Relaxed structures from a DFT study of interstitial H at the C core of the Lomer edge dislocation in SiC (F-43m)

They can include metastable forms and reference structures, such as a clean host or a free molecule. Learned potentials proposed many of the starting structures, and made any amorphous part.

The defect in the dipole's cell (C280HSi280, charge +3), relaxed in r2SCAN:
561
Lattice="15.3561 -15.482 -1.5404 15.3562 15.482 1.5401 0 0 12.3218" pbc="T T T"
Si 15.33 -13.814 0.005
C 16.976 -12.725 0.002
C 13.93 -12.644 0.006
Si 15.748 -9.4 0.002
Si 18.824 -9.448 0.002
Si 12.739 -9.322 0.002
Si 9.728 -9.21 0.001
C 20.424 -8.359 0.002
C 14.275 -8.269 0
C 17.31 -8.309 0.001
C 8.185 -8.198 0
C 11.269 -8.211 0
Si 6.646 -5.165 0
Si 9.723 -5.165 0
Si 12.73 -5.078 -0.001
Si 15.718 -4.996 0
Si 18.79 -4.965 0.003
Si 21.902 -4.933 0.019
Si 25.124 -4.884 -0.013
C 8.185 -4.179 0
C 5.175 -4.061 0.001
C 11.195 -4.06 -0.001
C 14.155 -3.906 -0.001
C 17.197 -3.863 -0.001
C 20.304 -3.803 0.002
C 26.752 -3.781 -0.005
C 23.489 -3.713 0.009
Si 7.036 -1.044 0
Si 9.338 -1.044 0
Si 4.19 -0.675 0.001
Si 12.185 -0.675 -0.001
Si 1.148 -0.578 0.003
Si 15.234 -0.582 -0.001
Si 18.336 -0.516 0.003
Si 28.775 -0.502 0.008
Si 21.526 -0.364 0.018
Si 25.654 -0.282 0.046
C 15.073 -14.903 1.541
Si 14.082 -11.56 1.545
Si 17.128 -11.632 1.543
C 18.761 -10.563 1.542
C 15.668 -10.49 1.542
C 12.678 -10.376 1.542
Si 8.184 -7.186 1.54
Si 11.271 -7.191 1.541
Si 14.284 -7.201 1.54
Si 17.317 -7.2 1.542
Si 20.419 -7.218 1.546
Si 23.542 -7.21 1.541
C 6.638 -6.179 1.541
C 9.732 -6.179 1.54
C 12.776 -6.121 1.539
C 15.781 -6.085 1.54
C 18.856 -6.082 1.543
Si 8.185 -3.177 1.54
Si 5.249 -3.02 1.541
Si 11.122 -3.021 1.54
Si 14.031 -2.824 1.539
Si 17.082 -2.763 1.54
Si 20.235 -2.672 1.545
Si 26.842 -2.662 1.54
Si 23.525 -2.516 1.542
C 6.769 -2.05 1.541
C 9.604 -2.05 1.54
C 3.933 -1.755 1.541
C 12.44 -1.755 1.539
C 15.456 -1.668 1.539
C 18.547 -1.613 1.539
C 28.539 -1.605 1.539
C 21.756 -1.484 1.541
C 25.331 -1.467 1.526
Si 6.246 1.44 1.541
Si 10.128 1.44 1.54
Si 3.061 1.602 1.542
Si 13.315 1.6 1.54
Si 16.408 1.661 1.54
Si 19.434 1.754 1.541
Si 22.258 2.074 1.538
Si 24.837 2.088 1.546
C 8.188 2.411 1.541
C 4.786 2.655 1.541
C 11.59 2.655 1.54
C 14.759 2.754 1.54
C 17.814 2.823 1.539
C 20.704 3.038 1.537
C 26.39 3.049 1.543
C 23.542 3.317 1.538
Si 6.619 5.943 1.541
Si 9.752 5.946 1.541
Si 12.901 6.039 1.541
Si 15.98 6.081 1.54
Si 18.99 6.157 1.539
Si 21.999 6.271 1.539
C 8.183 7.112 1.541
C 11.296 7.131 1.541
C 14.416 7.175 1.541
C 17.453 7.212 1.541
C 20.459 7.271 1.54
Si 18.995 10.405 1.541
Si 12.916 10.53 1.542
Si 16.003 10.489 1.542
C 14.523 11.624 1.541
C 17.57 11.576 1.542
C 21.973 -6.049 1.552
Si 27.676 1.779 1.556
Si 15.321 -13.819 3.082
C 13.918 -12.652 3.081
C 16.971 -12.727 3.081
Si 15.75 -9.398 3.081
Si 18.826 -9.446 3.082
Si 12.739 -9.321 3.081
Si 9.727 -9.21 3.081
C 20.428 -8.357 3.084
C 14.276 -8.268 3.08
C 17.312 -8.307 3.081
C 8.185 -8.198 3.081
C 11.269 -8.21 3.08
Si 6.645 -5.164 3.081
Si 9.724 -5.165 3.08
Si 12.732 -5.077 3.08
Si 15.726 -4.993 3.08
Si 18.811 -4.953 3.081
Si 21.959 -4.877 3.084
Si 25.123 -4.872 3.079
C 8.185 -4.179 3.08
C 5.174 -4.061 3.082
C 11.197 -4.06 3.079
C 14.16 -3.906 3.079
C 17.208 -3.861 3.079
C 20.331 -3.793 3.08
C 26.751 -3.785 3.079
C 23.541 -3.683 3.073
Si 7.034 -1.044 3.081
Si 9.338 -1.043 3.08
Si 4.184 -0.676 3.082
Si 12.186 -0.675 3.08
Si 1.135 -0.581 3.082
Si 15.237 -0.582 3.079
Si 18.344 -0.518 3.08
Si 28.742 -0.513 3.083
Si 21.54 -0.364 3.084
Si 25.544 -0.362 3.083
C 5.905 0.381 3.081
C 10.468 0.381 3.08
C 2.805 0.518 3.082
C 13.569 0.517 3.08
C 16.658 0.575 3.079
C 19.756 0.668 3.079
C 27.334 0.677 3.082
C 22.727 1.062 3.079
C 24.362 1.066 3.081
Si 8.188 3.582 3.081
Si 4.911 3.762 3.082
Si 11.463 3.763 3.08
Si 14.601 3.849 3.08
Si 17.652 3.913 3.079
Si 20.607 4.092 3.079
Si 26.48 4.099 3.084
Si 23.542 4.283 3.08
C 6.597 4.784 3.082
C 9.777 4.786 3.081
C 12.968 4.921 3.081
C 16.065 4.988 3.081
C 19.054 5.101 3.08
C 22.011 5.265 3.08
C 25.072 5.266 3.081
Si 11.296 8.281 3.08
Si 14.406 8.287 3.081
Si 17.441 8.281 3.081
Si 20.454 8.291 3.08
C 12.864 9.409 3.082
C 15.944 9.397 3.082
C 18.95 9.36 3.082
C 9.737 9.458 3.075
Si 14.644 12.724 3.082
Si 17.695 12.659 3.082
C 16.274 13.816 3.082
C 15.073 -14.903 4.622
Si 14.082 -11.56 4.618
Si 17.129 -11.632 4.62
C 18.761 -10.564 4.62
C 15.668 -10.49 4.619
C 12.678 -10.376 4.62
Si 8.184 -7.186 4.621
Si 11.272 -7.19 4.621
Si 14.287 -7.201 4.62
Si 17.322 -7.196 4.62
Si 20.431 -7.205 4.62
Si 23.544 -7.203 4.621
C 6.638 -6.179 4.621
C 9.733 -6.179 4.62
C 12.777 -6.121 4.619
C 15.785 -6.084 4.62
C 18.863 -6.077 4.62
C 21.986 -6.031 4.62
Si 8.185 -3.177 4.621
Si 5.248 -3.02 4.622
Si 11.122 -3.021 4.62
Si 14.033 -2.823 4.619
Si 17.087 -2.762 4.619
Si 20.247 -2.668 4.62
Si 26.837 -2.665 4.622
Si 23.543 -2.531 4.621
C 6.768 -2.05 4.621
C 9.604 -2.05 4.62
C 3.931 -1.756 4.622
C 12.44 -1.755 4.62
C 15.458 -1.668 4.619
C 18.551 -1.613 4.619
C 28.532 -1.608 4.622
C 21.764 -1.481 4.62
C 25.318 -1.478 4.622
Si 6.244 1.439 4.621
Si 10.128 1.441 4.62
Si 3.057 1.6 4.622
Si 13.315 1.601 4.62
Si 16.408 1.661 4.619
Si 19.433 1.754 4.619
Si 27.655 1.759 4.622
Si 22.255 2.079 4.619
Si 24.834 2.082 4.622
C 8.188 2.411 4.621
C 4.784 2.655 4.622
C 11.59 2.655 4.62
C 14.759 2.754 4.62
C 17.814 2.824 4.62
C 20.702 3.04 4.62
C 26.385 3.046 4.621
C 23.542 3.318 4.621
Si 6.622 5.946 4.621
Si 9.752 5.949 4.621
Si 12.9 6.041 4.621
Si 15.979 6.082 4.621
Si 18.99 6.157 4.62
Si 21.999 6.27 4.62
C 8.186 7.115 4.621
C 11.296 7.134 4.62
C 14.416 7.176 4.621
C 17.453 7.212 4.622
C 20.458 7.27 4.621
Si 18.993 10.406 4.622
Si 12.913 10.535 4.622
Si 16 10.491 4.622
C 14.519 11.624 4.622
C 17.567 11.576 4.622
Si 15.33 -13.814 6.159
C 16.976 -12.725 6.161
C 13.93 -12.644 6.156
Si 15.75 -9.399 6.159
Si 18.826 -9.446 6.159
Si 12.739 -9.322 6.161
Si 9.728 -9.21 6.161
C 20.428 -8.357 6.157
C 14.276 -8.268 6.159
C 17.312 -8.308 6.159
C 8.186 -8.198 6.161
C 11.269 -8.211 6.16
Si 6.646 -5.164 6.161
Si 9.724 -5.165 6.161
Si 12.732 -5.077 6.16
Si 15.726 -4.993 6.159
Si 18.811 -4.954 6.158
Si 21.959 -4.877 6.157
Si 25.123 -4.872 6.163
C 8.186 -4.179 6.161
C 5.174 -4.061 6.162
C 11.197 -4.06 6.16
C 14.16 -3.906 6.159
C 17.208 -3.861 6.159
C 20.331 -3.793 6.159
C 26.751 -3.785 6.164
C 23.541 -3.683 6.168
Si 7.034 -1.044 6.161
Si 9.338 -1.043 6.16
Si 4.184 -0.676 6.162
Si 12.186 -0.675 6.16
Si 1.135 -0.581 6.162
Si 15.237 -0.582 6.159
Si 18.344 -0.518 6.158
Si 28.742 -0.513 6.162
Si 21.54 -0.364 6.155
Si 25.544 -0.362 6.16
C 5.906 0.38 6.162
C 10.468 0.381 6.16
C 2.805 0.518 6.162
C 13.569 0.517 6.16
C 16.658 0.575 6.159
C 19.756 0.668 6.159
C 27.334 0.677 6.162
C 22.727 1.062 6.16
C 24.362 1.066 6.162
Si 8.188 3.582 6.161
Si 4.912 3.762 6.161
Si 11.463 3.764 6.161
Si 14.601 3.85 6.16
Si 17.652 3.913 6.16
Si 20.608 4.092 6.16
Si 26.48 4.099 6.16
Si 23.542 4.283 6.161
C 6.598 4.785 6.161
C 9.777 4.787 6.161
C 12.967 4.922 6.161
C 16.065 4.988 6.161
C 19.054 5.101 6.162
C 22.012 5.265 6.161
C 25.072 5.266 6.161
Si 11.295 8.283 6.161
Si 14.405 8.288 6.162
Si 17.441 8.281 6.162
Si 20.454 8.292 6.161
C 12.864 9.41 6.162
C 15.943 9.398 6.162
C 18.95 9.36 6.162
C 9.741 9.455 6.161
Si 14.639 12.724 6.162
Si 17.693 12.659 6.162
C 16.27 13.815 6.163
C 15.09 -14.897 7.701
Si 14.084 -11.56 7.7
Si 17.131 -11.632 7.701
C 18.762 -10.563 7.7
C 15.669 -10.49 7.7
C 12.68 -10.376 7.7
Si 8.185 -7.186 7.701
Si 11.272 -7.191 7.701
Si 14.285 -7.202 7.7
Si 17.317 -7.2 7.698
Si 20.419 -7.218 7.695
Si 23.542 -7.211 7.701
C 6.638 -6.179 7.701
C 9.733 -6.179 7.701
C 12.776 -6.122 7.7
C 15.781 -6.086 7.699
C 18.856 -6.082 7.697
C 21.972 -6.049 7.688
Si 8.186 -3.177 7.701
Si 5.249 -3.02 7.702
Si 11.122 -3.021 7.7
Si 14.031 -2.824 7.699
Si 17.082 -2.763 7.698
Si 20.235 -2.672 7.694
Si 26.842 -2.662 7.703
Si 23.525 -2.516 7.7
C 6.769 -2.05 7.702
C 9.604 -2.05 7.7
C 3.933 -1.755 7.703
C 12.44 -1.755 7.7
C 15.456 -1.668 7.699
C 18.547 -1.614 7.699
C 28.539 -1.605 7.705
C 21.756 -1.484 7.699
C 25.331 -1.468 7.717
Si 6.246 1.44 7.701
Si 10.128 1.441 7.701
Si 3.062 1.601 7.701
Si 13.315 1.601 7.7
Si 16.407 1.661 7.698
Si 19.433 1.754 7.697
Si 27.676 1.779 7.689
Si 22.258 2.074 7.701
Si 24.837 2.088 7.698
C 8.188 2.411 7.701
C 4.786 2.655 7.701
C 11.59 2.655 7.7
C 14.759 2.754 7.7
C 17.814 2.823 7.701
C 20.704 3.037 7.702
C 26.39 3.049 7.699
C 23.542 3.317 7.703
Si 6.622 5.946 7.7
Si 9.752 5.949 7.701
Si 12.9 6.041 7.702
Si 15.979 6.082 7.701
Si 18.99 6.157 7.701
Si 21.999 6.271 7.701
C 8.186 7.115 7.701
C 11.296 7.134 7.702
C 14.416 7.176 7.702
C 17.453 7.212 7.702
C 20.459 7.271 7.701
Si 18.993 10.406 7.702
Si 12.913 10.535 7.702
Si 16 10.491 7.702
C 14.519 11.624 7.703
C 17.567 11.576 7.703
Si 15.334 -13.813 9.243
C 16.978 -12.724 9.242
C 13.932 -12.645 9.242
Si 15.748 -9.4 9.241
Si 18.824 -9.448 9.24
Si 12.739 -9.323 9.242
Si 9.728 -9.21 9.242
C 20.425 -8.359 9.239
C 14.275 -8.269 9.24
C 17.31 -8.309 9.24
C 8.186 -8.198 9.241
C 11.269 -8.211 9.241
Si 6.646 -5.165 9.241
Si 9.723 -5.165 9.241
Si 12.73 -5.078 9.24
Si 15.718 -4.996 9.239
Si 18.789 -4.965 9.236
Si 21.901 -4.933 9.222
C 8.186 -4.179 9.241
C 5.176 -4.061 9.242
C 11.195 -4.06 9.24
C 14.155 -3.906 9.24
C 17.197 -3.863 9.239
C 20.303 -3.803 9.237
C 26.752 -3.781 9.249
C 23.489 -3.713 9.232
Si 7.036 -1.044 9.241
Si 9.338 -1.044 9.241
Si 4.19 -0.675 9.242
Si 12.185 -0.675 9.24
Si 1.148 -0.578 9.242
Si 15.234 -0.582 9.239
Si 18.336 -0.516 9.235
Si 28.775 -0.502 9.237
Si 21.526 -0.364 9.222
Si 25.654 -0.282 9.198
C 5.909 0.381 9.242
C 10.468 0.381 9.241
C 2.812 0.52 9.242
C 13.568 0.517 9.24
C 16.656 0.575 9.24
C 19.756 0.663 9.24
C 27.381 0.709 9.225
C 22.737 1.046 9.244
C 24.382 1.068 9.244
Si 8.188 3.582 9.241
Si 4.912 3.762 9.241
Si 11.463 3.763 9.241
Si 14.602 3.849 9.241
Si 17.653 3.913 9.24
Si 20.609 4.091 9.241
Si 26.483 4.1 9.241
Si 23.543 4.284 9.242
C 6.597 4.784 9.241
C 9.777 4.786 9.241
C 12.968 4.92 9.241
C 16.065 4.987 9.242
C 19.055 5.1 9.242
C 22.012 5.265 9.241
C 25.074 5.266 9.241
Si 11.296 8.281 9.243
Si 14.406 8.287 9.242
Si 17.441 8.281 9.242
Si 20.454 8.292 9.241
C 12.864 9.409 9.242
C 15.944 9.397 9.242
C 18.95 9.36 9.242
C 9.737 9.458 9.247
Si 14.643 12.724 9.243
Si 17.695 12.659 9.243
C 16.274 13.816 9.244
Si 25.124 -4.884 9.255
C 15.09 -14.897 10.784
Si 14.084 -11.56 10.785
Si 17.13 -11.632 10.783
C 18.761 -10.563 10.782
C 15.669 -10.49 10.782
C 12.679 -10.376 10.782
Si 8.185 -7.186 10.782
Si 11.271 -7.191 10.782
Si 14.283 -7.202 10.781
Si 17.314 -7.202 10.781
Si 20.413 -7.223 10.781
Si 23.536 -7.217 10.782
C 6.638 -6.179 10.782
C 9.732 -6.179 10.781
C 12.775 -6.122 10.78
C 15.779 -6.086 10.78
C 18.851 -6.083 10.781
C 21.964 -6.051 10.781
Si 8.187 -3.177 10.782
Si 5.253 -3.021 10.782
Si 11.121 -3.021 10.781
Si 14.026 -2.824 10.78
Si 17.062 -2.766 10.78
Si 23.073 -2.798 10.781
Si 20.151 -2.693 10.78
Si 26.953 -2.66 10.783
C 6.771 -2.05 10.782
C 9.603 -2.05 10.781
C 3.94 -1.754 10.783
C 12.437 -1.755 10.78
C 15.448 -1.667 10.78
H 24.637 -1.737 10.782
C 18.521 -1.612 10.78
C 28.596 -1.595 10.783
C 21.682 -1.504 10.781
C 25.668 -1.294 10.783
Si 6.247 1.44 10.782
Si 10.129 1.44 10.781
Si 3.064 1.602 10.783
Si 13.315 1.6 10.781
Si 16.408 1.661 10.78
Si 19.436 1.753 10.78
Si 27.678 1.78 10.783
Si 22.263 2.072 10.78
Si 24.841 2.089 10.783
C 8.188 2.411 10.782
C 4.787 2.655 10.782
C 11.59 2.655 10.781
C 14.76 2.753 10.781
C 17.816 2.822 10.781
C 20.708 3.035 10.781
C 26.393 3.049 10.782
C 23.545 3.318 10.781
Si 6.619 5.943 10.781
Si 9.752 5.946 10.782
Si 12.901 6.039 10.782
Si 15.98 6.081 10.781
Si 18.99 6.157 10.781
Si 21.999 6.271 10.781
C 8.183 7.112 10.781
C 11.296 7.131 10.782
C 14.416 7.175 10.782
C 17.453 7.212 10.782
C 20.459 7.271 10.782
Si 18.995 10.405 10.782
Si 12.916 10.53 10.782
Si 16.003 10.489 10.782
C 14.523 11.624 10.784
C 17.57 11.576 10.783
C 5.909 0.381 12.323
C 10.468 0.381 12.321
C 2.812 0.52 12.323
C 13.568 0.517 12.321
C 16.656 0.575 12.321
C 19.756 0.663 12.32
C 27.381 0.709 12.341
C 22.737 1.046 12.317
C 24.382 1.068 12.32
Si 8.188 3.581 12.322
Si 4.912 3.762 12.323
Si 11.463 3.762 12.322
Si 14.602 3.849 12.321
Si 17.653 3.913 12.32
Si 20.609 4.092 12.32
Si 26.483 4.1 12.325
Si 23.543 4.284 12.321
C 6.597 4.784 12.322
C 9.777 4.785 12.322
C 12.968 4.92 12.322
C 16.066 4.987 12.322
C 19.055 5.1 12.321
C 22.012 5.265 12.321
C 25.074 5.266 12.322
Si 11.298 8.275 12.322
Si 14.406 8.286 12.322
Si 17.441 8.281 12.322
Si 20.454 8.292 12.322
C 9.735 9.446 12.322
C 12.864 9.407 12.323
C 15.944 9.397 12.323
C 18.95 9.36 12.323
Si 14.678 12.725 12.323
Si 17.707 12.659 12.323
C 16.293 13.819 12.324
